Relaxed structures: Fm-3m TiN(100) on P63/mmc SrIn2P2(0001)

5 cells of TiN(100) on 3 of SrIn2P2(0001), with [001] along [11-20]; the film is strained by +0.9% and −2.9% in the plane and +0.6% along its normal. The learned potential PET-MAD placed the film on the substrate, for up to three pairs of terminations. DFT then relaxed up to 6 Å on each side of the interface, with the rest of the substrate held and the rest of the film rigid, and the same atoms of each slab alone.

The interface (18 In, 30 N, 18 P, 9 Sr and 30 Ti atoms), relaxed in r2SCAN+rVV10:
105
Lattice="4.1076 0 0 -2.0538 10.6718 0 0 0 51.2" pbc="T T F"
In 2.053 1.188 6.817
In 0 4.745 6.817
In 2.053 8.302 6.817
P 0 2.374 8.029
P 2.054 5.932 8.029
P 0 9.489 8.029
Sr 0 0.002 9.956
Sr 2.054 3.559 9.956
Sr 0 7.116 9.956
P 2.054 1.186 11.939
P 0 4.743 11.939
P 2.054 8.3 11.939
In 0 2.372 13.073
In 2.054 5.929 13.073
In 0 9.486 13.073
In 0 2.372 15.852
In 2.054 5.929 15.852
In 0 9.486 15.852
P 2.054 1.186 16.987
P 0 4.743 16.987
P 2.054 8.3 16.987
Sr 0 0 18.933
Sr 2.054 3.557 18.933
Sr 0 7.114 18.933
P 0 2.372 20.879
P 2.054 5.929 20.879
P 0 9.486 20.879
In 2.054 1.186 22.014
In 0 4.743 22.014
In 2.054 8.3 22.014
In 2.054 1.186 24.793
In 0 4.743 24.793
In 2.054 8.3 24.793
P 0 2.372 25.927
P 2.054 5.929 25.927
P 0 9.486 25.927
Sr 2.055 10.651 27.82
Sr 2.054 3.578 27.866
Sr 0.001 7.137 27.914
P 2.055 1.206 29.54
P 2.054 8.298 29.924
P 0.001 4.711 30.076
In 0.002 2.119 30.944
In 2.055 5.969 30.98
In 0.001 9.665 30.973
N 2.06 5.794 33.474
Ti 0.004 1.529 33.736
N 2.059 1.535 33.723
N 0.005 3.68 33.747
N 0.006 7.918 33.711
Ti 0.007 10.08 33.747
N 2.059 10.066 33.724
Ti 2.06 3.619 33.828
Ti 0.006 5.784 33.795
Ti 2.06 7.983 33.803
N 0.006 1.528 35.834
N 2.059 3.655 35.826
N 0.006 5.8 35.8
Ti 2.059 5.8 35.847
Ti 0.007 7.949 35.834
N 2.06 7.941 35.811
N 0.006 10.069 35.839
Ti 2.06 1.506 35.863
Ti 0.005 3.651 35.851
Ti 2.059 10.089 35.862
Ti 0.006 1.534 37.948
Ti 2.06 3.67 37.923
Ti 0.006 5.799 37.917
Ti 2.06 7.928 37.917
Ti 0.006 10.063 37.943
N 2.06 1.532 37.996
N 0.006 3.664 37.99
N 2.06 5.798 37.968
N 0.006 7.933 37.983
N 2.06 10.064 37.995
N 0.007 1.53 40.079
Ti 2.06 1.531 40.111
Ti 0.006 3.665 40.111
N 2.061 3.664 40.079
N 0.007 5.799 40.079
Ti 2.06 5.8 40.111
Ti 0.006 7.934 40.111
N 2.061 7.933 40.079
N 0.007 10.067 40.079
Ti 2.06 10.068 40.111
Ti 0.004 1.528 42.196
N 2.059 1.528 42.218
N 0.006 3.662 42.218
Ti 2.058 3.662 42.196
Ti 0.004 5.797 42.196
N 2.059 5.797 42.218
N 0.006 7.931 42.218
Ti 2.058 7.931 42.196
Ti 0.004 10.066 42.196
N 2.059 10.066 42.218
Ti 2.06 1.527 44.21
Ti 0.006 3.662 44.21
Ti 2.06 5.796 44.21
Ti 0.006 7.93 44.21
Ti 2.06 10.065 44.21
N 0.007 1.531 44.407
N 2.06 3.665 44.407
N 0.007 5.799 44.407
N 2.06 7.934 44.407
N 0.007 10.068 44.407

The strained slab of Fm-3m TiN(100) alone (30 N and 30 Ti atoms), relaxed in r2SCAN+rVV10:
60
Lattice="4.1076 0 0 -2.0538 10.6718 0 0 0 24" pbc="T T F"
N 2.062 1.53 6.631
N 0.008 3.664 6.631
N 2.062 5.799 6.631
N 0.008 7.933 6.631
N 2.061 10.067 6.631
Ti 0.008 1.53 6.807
Ti 2.062 3.664 6.807
Ti 0.008 5.799 6.807
Ti 2.062 7.933 6.807
Ti 0.008 10.068 6.807
N 0.008 1.531 8.796
Ti 2.062 1.53 8.827
Ti 0.008 3.666 8.827
N 2.062 3.665 8.796
N 0.008 5.8 8.796
Ti 2.062 5.799 8.827
Ti 0.008 7.934 8.827
N 2.062 7.934 8.796
N 0.008 10.068 8.796
Ti 2.061 10.068 8.827
Ti 0.008 1.53 10.892
Ti 2.062 3.665 10.892
Ti 0.008 5.799 10.892
Ti 2.062 7.933 10.892
Ti 0.008 10.067 10.892
N 2.062 1.53 10.96
N 0.008 3.665 10.959
N 2.062 5.799 10.96
N 0.008 7.933 10.96
N 2.062 10.068 10.96
N 0.008 1.531 13.048
N 2.062 3.665 13.048
N 0.008 5.799 13.048
N 2.062 7.934 13.048
N 0.008 10.068 13.048
Ti 2.061 1.532 13.081
Ti 0.008 3.666 13.081
Ti 2.061 5.8 13.081
Ti 0.008 7.935 13.081
Ti 2.061 10.069 13.081
Ti 0.005 1.529 15.166
N 2.061 1.529 15.187
N 0.007 3.663 15.187
Ti 2.059 3.663 15.166
Ti 0.006 5.798 15.166
N 2.061 5.798 15.187
N 0.007 7.932 15.187
Ti 2.059 7.932 15.166
Ti 0.006 10.066 15.166
N 2.061 10.066 15.187
Ti 2.061 1.528 17.179
Ti 0.007 3.662 17.179
Ti 2.061 5.797 17.179
Ti 0.007 7.931 17.179
Ti 2.061 10.066 17.179
N 0.008 1.531 17.376
N 2.062 3.666 17.376
N 0.008 5.8 17.376
N 2.062 7.934 17.376
N 0.008 10.069 17.376
